Relaxed structures: Pm-3m FeCo(110) on Fd-3m ZnAl2O4(110)

4 cells of FeCo(110) on 1 of ZnAl2O4(110), with [001] along [1-10]; the film is strained by +0.8% and +0.8% in the plane and −0.9% along its normal. The learned potential PET-MAD placed the film on the substrate, for up to three pairs of terminations. DFT then relaxed up to 6 Å on each side of the interface, with the rest of the substrate held and the rest of the film rigid, and the same atoms of each slab alone.

The interface (28 Al, 24 Co, 24 Fe, 56 O and 14 Zn atoms), relaxed in r2SCAN+rVV10:
146
Lattice="5.7 0 0 0 8.0611 0 0 0 46.08" pbc="T T F"
O 2.866 4.608 7.127
O 2.851 1.198 7.611
Al 2.853 3.015 7.659
Zn 2.852 5.989 8.436
O 1.526 2.832 8.884
O 4.173 2.827 8.892
O 1.37 7.19 8.882
O 4.332 7.191 8.884
Al 1.566 0.882 8.952
Al 4.135 0.881 8.957
Zn 5.697 3.913 9.017
O 0.002 0.923 9.943
Al 0.001 7.003 10.085
O 2.848 1.16 10.233
Al 2.848 3.041 10.352
O 2.85 4.896 10.389
O 0 5.151 10.391
Zn 0 1.968 11.656
O 1.558 3.135 11.697
O 4.139 3.135 11.698
Al 1.438 5.068 11.664
Al 4.261 5.068 11.664
O 1.243 6.94 11.669
O 4.456 6.94 11.669
Zn 2.85 7.971 11.735
O 2.85 4.924 12.934
O 0 5.153 12.934
Al 2.85 3.023 13.096
Al 0 7.053 13.096
O 0 0.893 13.258
O 2.85 1.122 13.258
Al 1.425 1.008 14.521
Al 4.275 1.008 14.521
O 1.587 2.908 14.521
O 4.113 2.908 14.521
Zn 0 4.03 14.521
Zn 2.85 6.046 14.521
O 1.263 7.168 14.521
O 4.437 7.168 14.521
O 0 0.893 15.784
O 2.85 1.122 15.784
Al 2.85 3.023 15.946
Al 0 7.053 15.946
O 2.85 4.924 16.108
O 0 5.153 16.108
Zn 2.85 0 17.371
Zn 0 2.015 17.371
O 1.587 3.137 17.371
O 4.113 3.137 17.371
Al 1.425 5.038 17.371
Al 4.275 5.038 17.371
O 1.263 6.939 17.371
O 4.437 6.939 17.371
O 2.85 4.924 18.634
O 0 5.153 18.634
Al 2.85 3.023 18.796
Al 0 7.053 18.796
O 0 0.893 18.958
O 2.85 1.122 18.958
Al 1.425 1.008 20.221
Al 4.275 1.008 20.221
O 1.587 2.908 20.221
O 4.113 2.908 20.221
Zn 0 4.03 20.221
Zn 2.85 6.046 20.221
O 1.263 7.168 20.221
O 4.437 7.168 20.221
O 0 0.893 21.484
O 2.85 1.122 21.484
Al 2.85 3.023 21.646
Al 0 7.053 21.646
O 2.85 4.924 21.808
O 0 5.153 21.808
O 1.573 3.146 23.044
O 4.128 3.146 23.044
Zn 2.85 7.973 22.992
Zn 0 2.016 23.067
Al 1.421 5.046 23.081
Al 4.279 5.047 23.081
O 1.244 6.926 23.077
O 4.457 6.926 23.078
O 2.851 4.919 24.328
Al 2.851 3.054 24.421
O 0 5.113 24.411
O 2.849 1.163 24.491
Al 0.001 6.995 24.615
O 0.001 0.953 24.724
Al 1.527 0.934 25.736
Al 4.174 0.933 25.734
O 1.322 7.241 25.838
O 4.381 7.243 25.838
O 4.145 2.844 25.852
O 1.559 2.853 25.853
Zn 2.851 6.123 25.931
Zn 5.697 4.011 26.072
O 2.849 1.099 27.059
Al 2.851 3.019 27.16
O 2.906 4.795 27.29
Fe 2.837 1.078 29.044
Fe 2.832 5.131 29.098
Fe 5.692 5.097 29.235
Fe 5.689 1.1 29.254
Co 1.347 3.087 29.32
Co 4.331 3.084 29.328
Co 1.393 7.144 29.29
Co 4.283 7.146 29.291
Co 1.43 1.089 31.201
Co 4.248 1.089 31.202
Fe 2.839 3.104 31.188
Fe 5.69 3.103 31.242
Co 1.418 5.119 31.204
Co 4.258 5.119 31.202
Fe 2.839 7.131 31.168
Fe 5.689 7.138 31.186
Fe 2.839 1.085 33.188
Fe 5.689 1.084 33.182
Co 1.418 3.103 33.204
Co 4.26 3.103 33.204
Fe 2.839 5.123 33.188
Fe 5.689 5.125 33.187
Co 1.414 7.135 33.194
Co 4.264 7.134 33.194
Co 1.414 1.091 35.174
Co 4.264 1.091 35.174
Fe 2.839 3.106 35.174
Fe 5.689 3.106 35.174
Co 1.414 5.121 35.174
Co 4.264 5.121 35.174
Fe 2.839 7.136 35.174
Fe 5.689 7.136 35.174
Fe 2.839 1.091 37.156
Fe 5.689 1.091 37.156
Co 1.414 3.106 37.156
Co 4.264 3.106 37.156
Fe 2.839 5.121 37.156
Fe 5.689 5.121 37.156
Co 1.414 7.136 37.156
Co 4.264 7.136 37.156
Co 1.414 1.091 39.139
Co 4.264 1.091 39.139
Fe 2.839 3.106 39.139
Fe 5.689 3.106 39.139
Co 1.414 5.121 39.139
Co 4.264 5.121 39.139
Fe 2.839 7.136 39.139
Fe 5.689 7.136 39.139

The strained slab of Pm-3m FeCo(110) alone (24 Co and 24 Fe atoms), relaxed in r2SCAN+rVV10:
48
Lattice="5.7 0 0 0 8.0611 0 0 0 23.04" pbc="T T F"
Fe 0 0.97 6.549
Fe 2.85 0.97 6.549
Fe 0 5.001 6.549
Fe 2.85 5.001 6.549
Co 1.425 2.986 6.628
Co 4.275 2.986 6.628
Co 1.425 7.016 6.628
Co 4.275 7.016 6.628
Co 1.425 0.972 8.543
Co 4.275 0.972 8.543
Fe 0 2.987 8.519
Fe 2.85 2.987 8.519
Co 1.425 5.002 8.543
Co 4.275 5.002 8.543
Fe 0 7.017 8.519
Fe 2.85 7.017 8.519
Fe 0 0.97 10.528
Fe 2.85 0.97 10.528
Co 1.425 2.985 10.532
Co 4.275 2.985 10.532
Fe 0 5 10.528
Fe 2.85 5 10.528
Co 1.425 7.015 10.532
Co 4.275 7.015 10.532
Co 1.425 0.97 12.511
Co 4.275 0.97 12.511
Fe 0 2.986 12.511
Fe 2.85 2.986 12.511
Co 1.425 5.001 12.511
Co 4.275 5.001 12.511
Fe 0 7.016 12.511
Fe 2.85 7.016 12.511
Fe 0 0.97 14.494
Fe 2.85 0.97 14.494
Co 1.425 2.986 14.494
Co 4.275 2.986 14.494
Fe 0 5.001 14.494
Fe 2.85 5.001 14.494
Co 1.425 7.016 14.494
Co 4.275 7.016 14.494
Co 1.425 0.97 16.476
Co 4.275 0.97 16.476
Fe 0 2.986 16.476
Fe 2.85 2.986 16.476
Co 1.425 5.001 16.476
Co 4.275 5.001 16.476
Fe 0 7.016 16.476
Fe 2.85 7.016 16.476
